Relaxed structures: Be8CoIrAl2

Hydrostatic pressure was applied to Be8CoIrAl2. The atoms and the lattice relaxed at each pressure.

Be8CoIrAl2 (P-4m2), relaxed in HSE06 (VASP):
{"group": "P-4m2", "cell": {"a": 4.246, "c": 12.002}, "sites": [["Al", "1a", 0, 0, 0], ["Al", "1d", 0, 0, 0.5], ["Al", "2f", 0.5, 0.5, 0.256], ["Be", "4j", 0, 0.2472, 0.3151], ["Be", "4j", 0, 0.2508, 0.8092], ["Be", "4k", 0.2507, 0.5, 0.9359], ["Be", "4k", 0.2509, 0.5, 0.4397], ["Co", "2g", 0, 0.5, 0.6235], ["Ir", "2g", 0, 0.5, 0.1263]]}

Be8CoIrAl2 (P-4m2), at 1.5 GPa, relaxed in HSE06 (VASP):
{"group": "P-4m2", "cell": {"a": 4.234, "c": 11.968}, "sites": [["Al", "1a", 0, 0, 0], ["Al", "1d", 0, 0, 0.5], ["Al", "2f", 0.5, 0.5, 0.2561], ["Be", "4j", 0, 0.2472, 0.3152], ["Be", "4j", 0, 0.2509, 0.8091], ["Be", "4k", 0.2507, 0.5, 0.9359], ["Be", "4k", 0.2509, 0.5, 0.4397], ["Co", "2g", 0, 0.5, 0.6235], ["Ir", "2g", 0, 0.5, 0.1264]]}

Be8CoIrAl2 (P-4m2), at 1.5 GPa, relaxed in PBEsol (VASP):
{"group": "P-4m2", "cell": {"a": 4.241, "c": 11.985}, "sites": [["Al", "1a", 0, 0, 0], ["Al", "1d", 0, 0, 0.5], ["Al", "2f", 0.5, 0.5, 0.2558], ["Be", "4j", 0, 0.2471, 0.3151], ["Be", "4j", 0, 0.2508, 0.8091], ["Be", "4k", 0.2508, 0.5, 0.9361], ["Be", "4k", 0.251, 0.5, 0.4396], ["Co", "2g", 0, 0.5, 0.6235], ["Ir", "2g", 0, 0.5, 0.1263]]}

Be8CoIrAl2 (P-4m2), at 1.5 GPa, relaxed in r2SCAN (VASP):
{"group": "P-4m2", "cell": {"a": 4.248, "c": 12.004}, "sites": [["Al", "1a", 0, 0, 0], ["Al", "1d", 0, 0, 0.5], ["Al", "2f", 0.5, 0.5, 0.2557], ["Be", "4j", 0, 0.2471, 0.3152], ["Be", "4j", 0, 0.251, 0.809], ["Be", "4k", 0.2507, 0.5, 0.9361], ["Be", "4k", 0.2509, 0.5, 0.4396], ["Co", "2g", 0, 0.5, 0.6235], ["Ir", "2g", 0, 0.5, 0.1263]]}

Be8CoIrAl2 (P-4m2), at 3 GPa, relaxed in HSE06 (VASP):
{"group": "P-4m2", "cell": {"a": 4.224, "c": 11.938}, "sites": [["Al", "1a", 0, 0, 0], ["Al", "1d", 0, 0, 0.5], ["Al", "2f", 0.5, 0.5, 0.2563], ["Be", "4j", 0, 0.2472, 0.3153], ["Be", "4j", 0, 0.251, 0.809], ["Be", "4k", 0.2506, 0.5, 0.9359], ["Be", "4k", 0.2508, 0.5, 0.4397], ["Co", "2g", 0, 0.5, 0.6234], ["Ir", "2g", 0, 0.5, 0.1265]]}

Be8CoIrAl2 (P-4m2), at 3 GPa, relaxed in PBEsol (VASP):
{"group": "P-4m2", "cell": {"a": 4.229, "c": 11.951}, "sites": [["Al", "1a", 0, 0, 0], ["Al", "1d", 0, 0, 0.5], ["Al", "2f", 0.5, 0.5, 0.2559], ["Be", "4j", 0, 0.247, 0.3152], ["Be", "4j", 0, 0.2509, 0.809], ["Be", "4k", 0.2508, 0.5, 0.9361], ["Be", "4k", 0.251, 0.5, 0.4396], ["Co", "2g", 0, 0.5, 0.6235], ["Ir", "2g", 0, 0.5, 0.1264]]}

Be8CoIrAl2 (P-4m2), at 3 GPa, relaxed in r2SCAN (VASP):
{"group": "P-4m2", "cell": {"a": 4.236, "c": 11.971}, "sites": [["Al", "1a", 0, 0, 0], ["Al", "1d", 0, 0, 0.5], ["Al", "2f", 0.5, 0.5, 0.2558], ["Be", "4j", 0, 0.2471, 0.3153], ["Be", "4j", 0, 0.251, 0.8089], ["Be", "4k", 0.2507, 0.5, 0.936], ["Be", "4k", 0.2509, 0.5, 0.4396], ["Co", "2g", 0, 0.5, 0.6234], ["Ir", "2g", 0, 0.5, 0.1264]]}

Be8CoIrAl2 (P-4m2), at 6 GPa, relaxed in HSE06 (VASP):
{"group": "P-4m2", "cell": {"a": 4.202, "c": 11.876}, "sites": [["Al", "1a", 0, 0, 0], ["Al", "1d", 0, 0, 0.5], ["Al", "2f", 0.5, 0.5, 0.2565], ["Be", "4j", 0, 0.2471, 0.3155], ["Be", "4j", 0, 0.2511, 0.8089], ["Be", "4k", 0.2506, 0.5, 0.9358], ["Be", "4k", 0.2508, 0.5, 0.4398], ["Co", "2g", 0, 0.5, 0.6233], ["Ir", "2g", 0, 0.5, 0.1266]]}

Be8CoIrAl2 (P-4m2), at 6 GPa, relaxed in PBEsol (VASP):
{"group": "P-4m2", "cell": {"a": 4.207, "c": 11.889}, "sites": [["Al", "1a", 0, 0, 0], ["Al", "1d", 0, 0, 0.5], ["Al", "2f", 0.5, 0.5, 0.2561], ["Be", "4j", 0, 0.247, 0.3154], ["Be", "4j", 0, 0.251, 0.8088], ["Be", "4k", 0.2507, 0.5, 0.936], ["Be", "4k", 0.2509, 0.5, 0.4397], ["Co", "2g", 0, 0.5, 0.6234], ["Ir", "2g", 0, 0.5, 0.1265]]}

Be8CoIrAl2 (P-4m2), at 6 GPa, relaxed in r2SCAN (VASP):
{"group": "P-4m2", "cell": {"a": 4.214, "c": 11.909}, "sites": [["Al", "1a", 0, 0, 0], ["Al", "1d", 0, 0, 0.5], ["Al", "2f", 0.5, 0.5, 0.256], ["Be", "4j", 0, 0.247, 0.3155], ["Be", "4j", 0, 0.2512, 0.8088], ["Be", "4k", 0.2506, 0.5, 0.936], ["Be", "4k", 0.2508, 0.5, 0.4397], ["Co", "2g", 0, 0.5, 0.6233], ["Ir", "2g", 0, 0.5, 0.1265]]}
